Relaxed surfaces of ZrSi (Immm)

Miller indices refer to the conventional cell with roughly a = 3.8 Å, b = 116.0 Å, c = 3.8 Å. A slab's termination, or an adsorbate's site, needn't be the most stable one. Unless it was free, the lattice is the bulk crystal's, which may come from another functional.

A (130) slab (69 Si and 69 Zr atoms), relaxed in r2SCAN with the first 69 atoms held:
138
Lattice="3.7837 0 0 -1.8919 58.2696 0 0 0 28.8599" pbc="T T F"
Si 0 10.954 11.734
Zr 1.892 30.263 11.723
Si 0 50.888 11.84
Zr 1.892 13.173 11.95
Si 0 32.469 11.938
Zr 1.892 53.035 12.049
Si 1.892 15.907 12.216
Zr 0 35.207 12.204
Si 1.892 55.621 12.3
Zr 0 18.117 12.431
Si 1.892 37.415 12.419
Zr 0 0 12.558
Si 0 20.855 12.697
Zr 1.892 40.152 12.685
Si 0 2.649 12.816
Zr 1.892 23.062 12.912
Si 0 42.362 12.9
Zr 0 5.235 13.067
Si 1.892 25.8 13.178
Zr 0 45.097 13.166
Si 1.892 7.382 13.276
Zr 0 28.007 13.393
Si 1.892 47.315 13.382
Zr 1.892 10.12 13.543
Zr 1.892 50.054 13.648
Si 0 30.745 13.66
Si 0 12.324 13.757
Zr 1.892 32.95 13.874
Si 0 52.355 13.872
Zr 0 15.066 14.024
Si 1.892 35.69 14.141
Si 1.892 17.27 14.238
Zr 0 55.378 14.166
Zr 0 37.894 14.355
Si 0 58.087 14.43
Zr 1.892 20.011 14.505
Si 0 40.635 14.622
Zr 1.892 2.527 14.694
Si 0 22.215 14.719
Zr 1.892 42.839 14.836
Si 1.892 5.55 14.988
Zr 0 24.955 14.986
Si 1.892 45.582 15.103
Zr 0 7.852 15.212
Si 1.892 27.16 15.2
Zr 0 47.786 15.317
Si 0 10.59 15.478
Zr 1.892 29.899 15.467
Si 0 50.524 15.584
Zr 1.892 12.809 15.694
Si 0 32.105 15.681
Zr 1.892 52.67 15.793
Zr 0 34.843 15.948
Si 1.892 15.543 15.96
Si 1.892 55.257 16.044
Zr 0 17.753 16.175
Si 1.892 37.05 16.163
Zr 1.892 57.905 16.302
Si 0 20.491 16.441
Zr 1.892 39.788 16.429
Si 0 2.284 16.56
Si 0 41.998 16.644
Zr 1.892 22.698 16.656
Zr 0 4.871 16.811
Si 1.892 25.436 16.922
Zr 0 44.732 16.91
Si 1.892 7.017 17.02
Zr 0 27.642 17.137
Si 1.892 46.951 17.126
Si 1.892 6.782 7.477
Zr 0 8.705 7.883
Si 0 11.555 7.947
Zr 1.892 13.564 8.355
Si 1.892 16.45 8.425
Si 0 3.047 8.849
Zr 0 18.473 8.834
Si 0 21.377 8.906
Zr 0 0.481 8.982
Zr 0 5.687 9.18
Zr 1.892 23.405 9.313
Si 1.892 26.313 9.387
Si 1.892 7.851 9.574
Zr 1.892 10.587 9.787
Zr 0 28.342 9.799
Si 0 31.238 9.874
Si 0 12.739 10.037
Zr 0 15.476 10.258
Zr 1.892 33.278 10.274
Si 1.892 36.18 10.355
Si 1.892 17.657 10.514
Zr 0 56.076 10.559
Si 1.892 0.37 10.71
Zr 1.892 20.403 10.735
Zr 0 38.221 10.754
Si 0 41.122 10.836
Zr 1.892 3.049 10.901
Si 0 22.591 10.991
Si 1.892 5.939 11.191
Zr 0 25.339 11.216
Zr 1.892 43.163 11.234
Si 1.892 46.052 11.32
Zr 0 8.214 11.476
Si 1.892 27.525 11.472
Zr 0 48.081 11.708
Zr 1.892 9.824 17.153
Si 0 30.381 17.387
Zr 1.892 49.686 17.373
Si 0 11.853 17.542
Zr 0 14.742 17.626
Zr 1.892 32.568 17.644
Si 0 51.935 17.63
Zr 0 54.664 17.786
Si 1.892 35.316 17.869
Si 1.892 16.783 18.024
Zr 1.892 19.684 18.106
Zr 0 37.506 18.126
Zr 1.892 2.102 18.275
Si 0 40.255 18.348
Si 0 21.726 18.505
Zr 0 24.628 18.586
Zr 1.892 42.44 18.605
Si 0 57.693 18.554
Si 1.892 45.185 18.826
Si 1.892 56.331 18.878
Si 1.892 26.668 18.986
Zr 1.892 29.564 19.061
Zr 0 47.35 19.075
Si 0 50.083 19.265
Si 0 31.593 19.473
Zr 0 34.502 19.547
Zr 1.892 52.21 19.578
Si 1.892 36.531 19.953
Zr 1.892 39.44 20.026
Si 0 41.466 20.434
Zr 0 44.366 20.509
Si 1.892 46.386 20.917
Zr 1.892 49.273 20.967
Si 0 51.214 21.341
